Relaxed crystal structures

MgAgP (P-43m), relaxed in r2SCAN:
{"group": "P-43m", "cell": {"a": 6.009}, "sites": [["Mg", "4e", 0.3059, 0.3059, 0.3059], ["Ag", "1a", 0, 0, 0], ["Ag", "3d", 0.5, 0, 0], ["P", "4e", 0.7374, 0.7374, 0.7374]]}

Mg4CuAg3Sb4 (I-4c2), relaxed in r2SCAN:
{"group": "I-4c2", "cell": {"a": 8.938, "c": 13.048}, "sites": [["Mg", "16i", -0.0135, 0.2725, 0.1094], ["Ag", "4a", 0, 0, 0.25], ["Cu", "4b", 0, 0, 0], ["Ag", "8e", 0.2348, 0.2348, 0.25], ["Sb", "16i", 0.2411, 0.4869, 0.1129]]}

Mg2CuAgSb2 (I-4c2), relaxed in r2SCAN:
{"group": "I-4c2", "cell": {"a": 9.012, "c": 12.391}, "sites": [["Mg", "16i", -0.0256, 0.2769, 0.1161], ["Ag", "4a", 0, 0, 0.25], ["Ag", "4b", 0, 0, 0], ["Cu", "8e", 0.2218, 0.2218, 0.25], ["Sb", "16i", 0.2327, 0.4753, 0.1234]]}

Mg4Ag3AuSb4 (I-4c2), relaxed in r2SCAN:
{"group": "I-4c2", "cell": {"a": 8.949, "c": 13.408}, "sites": [["Mg", "16i", -0.0038, 0.2668, 0.1057], ["Ag", "4a", 0, 0, 0.25], ["Au", "4b", 0, 0, 0], ["Ag", "8e", 0.2456, 0.2456, 0.25], ["Sb", "16i", 0.2315, 0.4966, 0.1183]]}

Mg4CuAg3Sb4 (I-4m2), relaxed in r2SCAN:
{"group": "I-4m2", "cell": {"a": 8.937, "c": 13.026}, "sites": [["Mg", "8i", 0.2579, 0, 0.1557], ["Mg", "8i", 0.2886, 0, 0.6255], ["Cu", "4e", 0, 0, 0.2834], ["Ag", "2a", 0, 0, 0], ["Ag", "2b", 0, 0, 0.5], ["Ag", "8g", 0.2329, 0.2329, 0], ["Sb", "8i", 0.2452, 0, 0.8482], ["Sb", "8i", 0.2733, 0, 0.3777]]}

Mg4CuAg3Sb4 (I-4m2), relaxed in r2SCANh:
{"group": "I-4m2", "cell": {"a": 8.926, "c": 13.015}, "sites": [["Mg", "8i", 0.2597, 0, 0.1554], ["Mg", "8i", 0.2889, 0, 0.627], ["Cu", "4e", 0, 0, 0.2816], ["Ag", "2a", 0, 0, 0], ["Ag", "2b", 0, 0, 0.5], ["Ag", "8g", 0.2341, 0.2341, 0], ["Sb", "8i", 0.2458, 0, 0.8495], ["Sb", "8i", 0.2721, 0, 0.377]]}

Mg4CuAg3Sb4 (P-43m), relaxed in r2SCAN:
{"group": "P-43m", "cell": {"a": 6.434}, "sites": [["Cu", "1a", 0, 0, 0], ["Ag", "3c", 0, 0.5, 0.5], ["Sb", "4e", 0.2408, 0.2408, 0.2408], ["Mg", "4e", 0.7554, 0.7554, 0.7554]]}

Mg4CuAg3Sb4 (P-43m), relaxed in r2SCANh:
{"group": "P-43m", "cell": {"a": 6.42}, "sites": [["Cu", "1a", 0, 0, 0], ["Ag", "3c", 0, 0.5, 0.5], ["Sb", "4e", 0.241, 0.241, 0.241], ["Mg", "4e", 0.7562, 0.7562, 0.7562]]}

Mg4CuAg3Sb4 (I-42m), relaxed in r2SCAN:
{"group": "I-42m", "cell": {"a": 6.445, "c": 12.816}, "sites": [["Cu", "2a", 0, 0, 0], ["Ag", "2b", 0, 0, 0.5], ["Ag", "4d", 0, 0.5, 0.25], ["Sb", "8i", 0.2398, 0.2398, 0.1205], ["Mg", "8i", 0.2442, 0.2442, 0.8776]]}

Mg4CuAg3Sb4 (Cc), relaxed in r2SCAN:
{"group": "Cc", "cell": {"a": 15.498, "b": 9.119, "c": 12.52, "beta": 143.98}, "sites": [["Mg", "4a", -0.0267, 0.2714, 0.0881], ["Mg", "4a", 0.0235, -0.2861, 0.129], ["Mg", "4a", 0.2776, 0.0231, 0.159], ["Mg", "4a", -0.2805, -0.0281, -0.4008], ["Cu", "4a", 0.2206, 0.2209, 0.4659], ["Ag", "4a", 0.0085, -0.0072, 0.2549], ["Ag", "4a", -0.0026, -0.0029, -0.0069], ["Ag", "4a", -0.2231, -0.2232, 0.0216], ["Sb", "4a", 0.2324, 0.4675, 0.3492], ["Sb", "4a", -0.2341, -0.4843, -0.1192], ["Sb", "4a", 0.4732, -0.2368, 0.3426], ["Sb", "4a", -0.4768, 0.2298, -0.5948]]}
